Relaxed crystal structures

Lu2RuZn (Fm-3m), relaxed in r2SCAN:
{"group": "Fm-3m", "cell": {"a": 6.753}, "sites": [["Lu", "8c", 0.25, 0.25, 0.25], ["Ru", "4a", 0, 0, 0], ["Zn", "4b", 0.5, 0.5, 0.5]]}

Lu2IrPd (Fm-3m), relaxed in PBEsol:
{"group": "Fm-3m", "cell": {"a": 6.691}, "sites": [["Lu", "8c", 0.25, 0.25, 0.25], ["Ir", "4a", 0, 0, 0], ["Pd", "4b", 0.5, 0.5, 0.5]]}

Lu2IrPt (Fm-3m), relaxed in r2SCAN:
{"group": "Fm-3m", "cell": {"a": 6.74}, "sites": [["Lu", "8c", 0.25, 0.25, 0.25], ["Ir", "4a", 0, 0, 0], ["Pt", "4b", 0.5, 0.5, 0.5]]}

Lu2RhPd (Fm-3m), relaxed in r2SCAN:
{"group": "Fm-3m", "cell": {"a": 6.749}, "sites": [["Lu", "8c", 0.25, 0.25, 0.25], ["Rh", "4a", 0, 0, 0], ["Pd", "4b", 0.5, 0.5, 0.5]]}

Lu2OsAu (Fm-3m), relaxed in PBEsol:
{"group": "Fm-3m", "cell": {"a": 6.753}, "sites": [["Lu", "8c", 0.25, 0.25, 0.25], ["Os", "4a", 0, 0, 0], ["Au", "4b", 0.5, 0.5, 0.5]]}

LuHfIr2 (Fm-3m), relaxed in PBEsol:
{"group": "Fm-3m", "cell": {"a": 6.557}, "sites": [["Ir", "8c", 0.25, 0.25, 0.25], ["Lu", "4a", 0, 0, 0], ["Hf", "4b", 0.5, 0.5, 0.5]]}

Lu2IrPd (P4/mmm), relaxed in r2SCAN:
{"group": "P4/mmm", "cell": {"a": 3.341, "c": 6.904}, "sites": [["Ir", "1a", 0, 0, 0], ["Pd", "1b", 0, 0, 0.5], ["Lu", "2h", 0.5, 0.5, 0.2424]]}

Lu2IrPd (Pmc21), relaxed in r2SCAN:
{"group": "Pmc2_1", "cell": {"a": 4.389, "b": 5.446, "c": 6.776}, "sites": [["Lu", "2a", 0, 0.884, 0.179], ["Lu", "2b", 0.5, 0.6013, 0.8181], ["Ir", "2a", 0, 0.4035, 0.0432], ["Pd", "2b", 0.5, 0.0898, 0.9604]]}

Lu2IrPd (I4/mmm), relaxed in r2SCAN:
{"group": "I4/mmm", "cell": {"a": 4.755, "c": 13.545}, "sites": [["Lu", "4c", 0, 0.5, 0], ["Lu", "4d", 0, 0.5, 0.25], ["Ir", "4e", 0, 0, 0.1262], ["Pd", "4e", 0, 0, 0.3762]]}
